Relaxed structures: Pnma NdScO3(100) on P42/mnm SnO2(100)

1 cell of NdScO3(100) on 3 of SnO2(100), with [001] along [01-1]; the film is strained by +4.0% and −1.5% in the plane and −1.3% along its normal. The learned potential PET-MAD placed the film on the substrate, for up to three pairs of terminations. DFT then relaxed up to 6 Å on each side of the interface, with the rest of the substrate held and the rest of the film rigid, and the same atoms of each slab alone.

The interface (14 Nd, 90 O, 14 Sc and 24 Sn atoms), relaxed in r2SCAN+rVV10:
142
Lattice="3.2048 4.7519 0 -6.4097 4.7519 0 0 0 51.84" pbc="T T F"
O -0.001 1.725 6.579
O -3.206 6.477 6.579
O -0.001 6.477 6.579
Sn -1.603 2.321 7.614
Sn -4.808 7.073 7.614
Sn -1.603 7.073 7.614
O -3.205 3.425 8.473
O 0 3.425 8.473
O -3.205 8.177 8.473
O -4.809 5.725 9.131
O -1.604 5.725 9.131
O 1.601 5.725 9.131
Sn -0.001 0.005 10.015
Sn -3.206 4.757 10.015
Sn -0.001 4.757 10.015
O -4.809 3.822 10.923
O -1.604 3.822 10.923
O 1.601 3.822 10.923
O 0 1.451 11.474
O -3.205 6.203 11.474
O 0 6.203 11.474
Sn -1.602 2.376 12.387
Sn 1.602 2.376 12.387
Sn -1.602 7.128 12.387
O -3.205 3.299 13.311
O 0 3.3 13.311
O -3.205 8.052 13.311
O -4.807 5.676 13.84
O -1.602 5.676 13.84
O 1.602 5.676 13.84
Sn 0 0 14.763
Sn -3.205 4.752 14.763
Sn 0 4.752 14.763
O -4.807 3.828 15.687
O -1.602 3.828 15.687
O 1.602 3.828 15.687
O 0 1.452 16.216
O -3.205 6.204 16.216
O 0 6.204 16.216
Sn -1.602 2.376 17.139
Sn 1.602 2.376 17.139
Sn -1.602 7.128 17.139
O -3.205 3.299 18.063
O 0 3.3 18.063
O -3.205 8.052 18.063
O -4.807 5.676 18.592
O -1.602 5.676 18.592
O 1.602 5.676 18.592
Sn 0 0 19.515
Sn -3.205 4.752 19.515
Sn 0 4.752 19.515
O -4.808 3.844 20.44
O -1.608 3.809 20.408
O 1.608 3.816 20.428
O 0.004 1.425 20.966
O -3.174 6.205 20.991
O -0.031 6.198 20.979
Sn -1.623 2.357 21.856
Sn -4.786 7.096 21.877
Sn -1.602 7.199 21.926
O 0.004 3.29 22.677
O -3.186 3.386 22.775
O -3.229 8.087 22.863
O -4.818 5.728 23.418
O 1.583 5.716 23.354
O -1.566 5.796 23.402
Sn -0.009 4.661 24.092
Sn -3.192 4.793 24.304
Sn -0.016 0.022 24.374
O -1.534 3.797 25.052
O -4.772 3.853 25.307
O 1.441 3.933 25.266
O -0.189 1.228 25.976
O -2.954 5.852 26.019
Sc -1.784 7.311 26.995
Sc 1.633 4.954 27.141
O 0.185 6.51 27.16
Nd -1.887 3.831 27.33
Nd -4.837 6.249 27.398
O -3.513 8.148 27.631
O 0.231 3.765 28.198
O -4.254 4.043 28.478
O -2.076 5.883 28.515
O -0.754 1.024 28.86
Nd -0.036 6.106 29.69
O -4.532 6.657 29.843
Sc -0.037 2.624 30.006
Sc -3.233 5.073 30.028
Nd -3.215 8.596 30.043
O -1.994 3.347 30.079
O 0.589 4.312 31.047
O -1.883 6.111 31.171
O -0.353 1.478 31.682
O -4.181 4.265 31.694
Nd -1.637 3.844 32.517
O -3.602 8.101 32.569
Sc 1.556 4.995 32.798
Sc -1.647 7.371 32.797
O 0.305 6.641 33.024
Nd -4.864 6.149 33.074
O 0.263 3.758 33.908
O -2.313 5.725 33.901
O -4.547 3.76 34.546
O -0.713 0.975 34.554
Nd -0.057 6.146 35.382
O -4.503 6.639 35.43
Sc -0.044 2.619 35.656
Sc -3.25 4.993 35.655
O -1.999 3.349 35.883
Nd -3.238 8.596 35.936
O 0.623 4.266 36.762
O -1.953 6.231 36.772
O -0.353 1.478 37.404
O -4.181 4.265 37.416
Nd -1.637 3.844 38.239
O -3.602 8.101 38.291
Sc 1.556 4.995 38.52
Sc -1.647 7.371 38.519
O 0.305 6.641 38.746
Nd -4.864 6.149 38.795
O 0.263 3.758 39.63
O -2.313 5.725 39.622
O -0.713 0.975 40.275
O -4.547 3.76 40.268
Nd -0.055 6.159 41.121
O -4.552 6.62 41.296
Sc -0.081 2.607 41.417
Sc -3.269 4.958 41.422
O -1.985 3.353 41.621
Nd -3.225 8.648 41.707
O 0.603 4.282 42.507
O -1.97 6.195 42.517
O -0.436 1.377 43.132
O -4.247 4.222 43.152
Nd -1.73 3.789 44.141
Sc 1.362 4.906 44.241
Sc -1.685 7.156 44.233
O -3.499 8.225 44.155
Nd -4.836 6.306 44.451
O 0.245 6.605 44.564
O 0.32 3.45 45.176
O -2.691 5.691 45.173

The strained slab of Pnma NdScO3(100) alone (14 Nd, 42 O and 14 Sc atoms), relaxed in r2SCAN+rVV10:
70
Lattice="3.2048 4.7519 0 -6.4097 4.7519 0 0 0 33.6" pbc="T T F"
O -0.393 1.779 7.381
O -3.829 4.312 7.381
O -3.572 8.086 7.947
Nd -1.692 3.648 8.134
Sc 1.762 5.071 8.261
Sc -1.625 7.584 8.274
Nd -4.77 6.187 8.426
O 0.212 6.528 8.384
O 0.322 3.896 9.387
O -2.217 5.736 9.358
O -0.66 0.915 10.003
O -4.583 3.808 9.992
Nd -0.089 6.053 10.755
O -4.483 6.674 10.854
Sc -0.016 2.623 11.069
Sc -3.231 5.006 11.067
O -1.986 3.299 11.151
Nd -3.246 8.598 11.38
O 0.561 4.281 12.217
O -1.929 6.11 12.242
O -0.346 1.463 12.818
O -4.174 4.249 12.829
Nd -1.631 3.829 13.652
O -3.595 8.085 13.705
Sc 1.563 4.98 13.934
Sc -1.64 7.355 13.933
Nd -4.858 6.133 14.209
O 0.312 6.625 14.159
O 0.269 3.742 15.043
O -2.306 5.71 15.036
O -0.706 0.959 15.689
O -4.54 3.744 15.682
Nd -0.05 6.13 16.518
O -4.496 6.623 16.565
Sc -0.038 2.603 16.792
Sc -3.244 4.977 16.791
O -1.992 3.334 17.019
Nd -3.232 8.581 17.072
O 0.629 4.25 17.898
O -1.947 6.215 17.907
O -0.346 1.463 18.54
O -4.174 4.249 18.551
Nd -1.631 3.829 19.374
O -3.595 8.085 19.427
Sc 1.563 4.98 19.655
Sc -1.64 7.355 19.655
Nd -4.858 6.133 19.931
O 0.312 6.625 19.881
O 0.269 3.742 20.765
O -2.306 5.71 20.758
O -0.706 0.959 21.411
O -4.54 3.744 21.404
Nd -0.048 6.143 22.256
O -4.545 6.604 22.431
Sc -0.074 2.591 22.553
Sc -3.262 4.943 22.557
O -1.979 3.337 22.756
Nd -3.218 8.632 22.843
O 0.61 4.267 23.642
O -1.963 6.18 23.652
O -0.429 1.362 24.267
O -4.24 4.207 24.288
Nd -1.724 3.773 25.276
O -3.492 8.209 25.29
Sc 1.368 4.89 25.377
Sc -1.679 7.14 25.368
Nd -4.829 6.29 25.587
O 0.252 6.589 25.7
O 0.327 3.434 26.311
O -2.684 5.676 26.309
